Relaxed surfaces of TiCo2Mg4O8 (I4/mmm)

Miller indices refer to the conventional cell with roughly a = 6.0 Å, c = 8.4 Å. A slab's termination, or an adsorbate's site, needn't be the most stable one. Unless it was free, the lattice is the bulk crystal's, which may come from another functional.

A (110) slab (6 Co, 12 Mg, 24 O and 3 Ti atoms), relaxed in r2SCAN with the first 15 atoms held:
45
Lattice="5.9573 0 0 -0.0355 5.9572 0 0 0 25.4122" pbc="T T F"
Ti 0 0 11.575
Mg 2.979 0 11.575
O 1.373 1.381 11.575
O 4.565 1.384 11.575
Mg -0.018 2.979 11.575
O 1.357 4.573 11.575
O 4.549 4.576 11.575
O 0 0 13.538
O 2.979 0 13.688
Mg 1.48 1.489 13.688
Co 4.459 1.489 13.688
O -0.018 2.979 13.688
Co 1.463 4.468 13.688
Mg 4.441 4.468 13.688
O 2.961 2.979 13.837
Mg 2.979 0 7.342
O 4.318 1.63 7.305
Mg -0.018 2.979 7.342
O 1.604 4.328 7.305
O 1.617 1.626 7.404
O 4.305 4.331 7.404
Ti 2.961 2.979 7.544
Co 4.465 1.484 9.433
O 2.961 2.979 9.405
Co 1.457 4.474 9.433
O 2.979 0 9.473
Mg 1.457 1.466 9.469
O -0.018 2.979 9.473
Mg 4.465 4.491 9.469
O 0 0 9.609
Mg 2.979 0 15.788
O 1.588 1.598 15.792
O 4.349 1.598 15.786
Mg -0.018 2.979 15.788
Ti 2.961 2.978 15.832
O 1.573 4.359 15.786
O 4.333 4.359 15.792
Co 4.544 1.405 17.85
O 2.961 2.978 17.815
Co 1.378 4.553 17.849
O 2.978 0 17.868
Mg 1.434 1.443 17.873
O -0.018 2.979 17.868
Mg 4.488 4.515 17.873
O 0 0 18.187

A (112) slab (8 Co, 16 Mg, 32 O and 4 Ti atoms), relaxed in r2SCAN:
60
Lattice="5.9573 0 0 0 8.45 0 0 0 26.6144" pbc="T T F"
Mg 1.322 6.341 7.416
O 2.928 5.323 7.509
O 1.497 8.218 7.507
O 4.554 8.227 7.483
Co 4.316 6.449 7.689
Ti 0.073 0.225 8.623
Mg 3.009 0.314 8.668
O 5.9 6.304 8.789
Mg 3.025 4.04 8.929
O 0.056 1.984 8.95
O 3.028 2.172 9.052
O 1.439 8.339 10.144
O 4.668 8.442 10.181
Co 1.527 2.144 10.281
Mg 4.523 2.076 10.338
O 4.406 4.326 10.437
O 1.653 4.406 10.409
Co 1.537 6.426 10.372
Mg 4.613 6.442 10.434
Mg 0.091 0.06 11.753
O 0.065 2.171 11.829
O 3.017 2.342 11.835
Mg 0.075 4.284 11.787
Ti 3.057 4.261 11.845
O 3.029 6.277 11.783
O 0.053 6.393 11.88
O 1.66 4.298 13.194
O 4.423 4.309 13.204
Mg 1.543 2.175 13.311
Co 4.539 2.191 13.303
Mg 1.558 6.4 13.307
Co 4.52 6.416 13.315
O 1.441 0.073 13.424
O 4.636 0.084 13.414
O 3.049 2.168 14.737
Ti 0.044 0.036 14.772
Mg 3.027 0.059 14.83
O 0.072 2.052 14.835
O 3.036 6.396 14.789
O 0.084 6.567 14.783
Mg 3.011 4.285 14.864
O 4.653 0.101 16.18
O 1.449 0.181 16.209
Co 1.566 2.201 16.245
Mg 4.446 2.217 16.183
Mg 4.536 6.301 16.28
Co 1.575 6.37 16.337
O 4.391 4.216 16.436
O 1.662 4.113 16.473
O 0.074 6.397 17.566
O 3.046 6.209 17.668
Mg 0.076 8.265 17.689
O 3.159 2.079 17.828
Mg 0.093 4.539 17.95
Ti 3.029 4.45 17.994
Co 4.744 2.223 18.929
O 0.174 1.098 19.109
O 1.604 3.993 19.111
O 4.505 4.002 19.134
Mg 1.78 2.115 19.201

A (001) slab (6 Co, 12 Mg, 24 O and 3 Ti atoms), relaxed in r2SCAN with the first 15 atoms held:
45
Lattice="5.9751 0 0 0 5.9751 0 0 0 25.3528" pbc="T T F"
Co 2.988 0 11.55
O 1.6 1.6 11.55
O 4.376 1.6 11.55
Co 0 2.988 11.55
Ti 2.988 2.988 11.55
O 1.6 4.376 11.55
O 4.376 4.376 11.55
O 2.988 2.988 13.497
O 2.988 0 13.65
Mg 1.494 1.494 13.65
Mg 4.481 1.494 13.65
O 0 2.988 13.65
Mg 1.494 4.481 13.65
Mg 4.481 4.481 13.65
O 0 0 13.803
Co 2.988 0 7.299
O 1.355 1.355 7.339
O 4.62 1.355 7.339
Co 0 2.988 7.299
O 1.355 4.62 7.339
O 4.62 4.62 7.339
Ti 0 0 7.456
O 0 0 9.318
Mg 1.509 1.509 9.445
Mg 4.466 1.509 9.445
Mg 1.509 4.466 9.445
Mg 4.466 4.466 9.445
O 2.988 0 9.467
O 0 2.988 9.467
O 2.988 2.988 9.592
Co 2.988 0 15.747
O 1.386 1.386 15.734
O 4.589 1.386 15.734
Co 0 2.988 15.747
O 1.386 4.589 15.734
O 4.589 4.589 15.734
Ti 0 0 15.764
O 0 0 17.759
O 2.988 0 17.819
Mg 1.563 1.563 17.774
Mg 4.412 1.563 17.774
O 0 2.988 17.82
Mg 1.563 4.412 17.774
Mg 4.412 4.412 17.774
O 2.988 2.988 18.106

A (114) slab (12 Co, 24 Mg, 48 O and 6 Ti atoms), relaxed in r2SCAN with the first 30 atoms held:
90
Lattice="8.45 0 0 4.225 9.4362 0 0 0 25.2463" pbc="T T F"
O 4.225 2.736 11.111
Mg 2.113 2.804 11.248
Mg 6.338 2.804 11.248
Ti 4.225 7.522 11.248
O 6.188 7.522 11.248
O 10.712 7.522 11.248
O 8.45 2.872 11.385
O 4.225 5.764 12.122
O 2.113 0.912 12.188
Mg 4.225 0.912 12.188
O 6.338 0.912 12.188
Mg 8.45 0.912 12.188
Co 6.338 5.63 12.188
Co 10.563 5.63 12.188
O 8.45 5.496 12.255
O 4.225 8.389 12.991
O 1.963 3.739 13.129
O 6.487 3.739 13.129
Ti 8.45 3.739 13.129
Mg 6.338 8.457 13.129
Mg 10.563 8.457 13.129
O 8.45 8.525 13.266
O 8.45 1.981 14.002
O 4.225 1.713 14.135
Co 2.113 1.847 14.069
Co 6.338 1.847 14.069
Mg 4.225 6.565 14.069
O 6.338 6.565 14.069
Mg 8.45 6.565 14.069
O 10.563 6.565 14.069
O 8.437 0.523 7.264
O 6.629 5.451 7.391
O 10.27 5.452 7.39
O 4.246 0.839 7.639
Mg 1.851 0.797 7.666
Mg 6.566 0.79 7.66
Ti 8.45 5.294 7.664
Co 2.251 3.845 8.409
Co 6.204 3.842 8.411
O 4.227 3.699 8.548
O 8.45 3.769 8.545
Mg 4.217 8.428 8.46
O 6.363 8.46 8.538
O 10.533 8.454 8.545
Mg 8.449 8.487 8.611
O 8.448 6.48 9.128
Ti 4.228 1.879 9.204
O 2.256 1.963 9.253
O 6.197 1.963 9.263
Mg 6.309 6.569 9.258
Mg 10.588 6.567 9.263
O 4.225 6.638 9.466
O 4.222 0.173 10.281
O 6.349 4.723 10.332
O 10.55 4.723 10.33
Co 6.351 9.398 10.342
Co 10.549 9.4 10.344
Mg 4.225 4.667 10.39
Mg 8.45 4.68 10.389
O 4.226 9.279 10.393
O 8.444 4.605 14.868
Mg 6.349 4.653 14.966
Mg 10.527 4.661 14.969
O 6.495 9.385 14.962
Ti 8.445 9.395 14.987
O 10.405 9.414 14.968
O 4.23 4.698 15.124
O 2.118 2.758 15.927
O 8.437 7.64 15.899
Mg 4.227 2.733 16.041
Mg 8.494 2.687 15.999
O 6.358 2.833 16.046
Co 6.352 7.484 16.078
Co 10.526 7.502 16.069
O 4.219 7.292 16.175
Mg 1.992 0.851 16.773
O 4.221 0.864 16.764
Mg 6.467 0.89 16.795
Ti 4.18 5.438 16.814
O 10.707 5.639 16.784
O 6.107 5.588 16.88
O 8.458 0.974 16.959
Co 7.06 4.216 17.626
Mg 4.216 8.63 17.643
Co 1.99 3.961 17.746
Mg 8.455 8.55 17.726
O 3.934 3.898 17.782
O 6.355 8.56 17.775
O 10.543 8.582 17.775
O 8.659 3.644 17.997
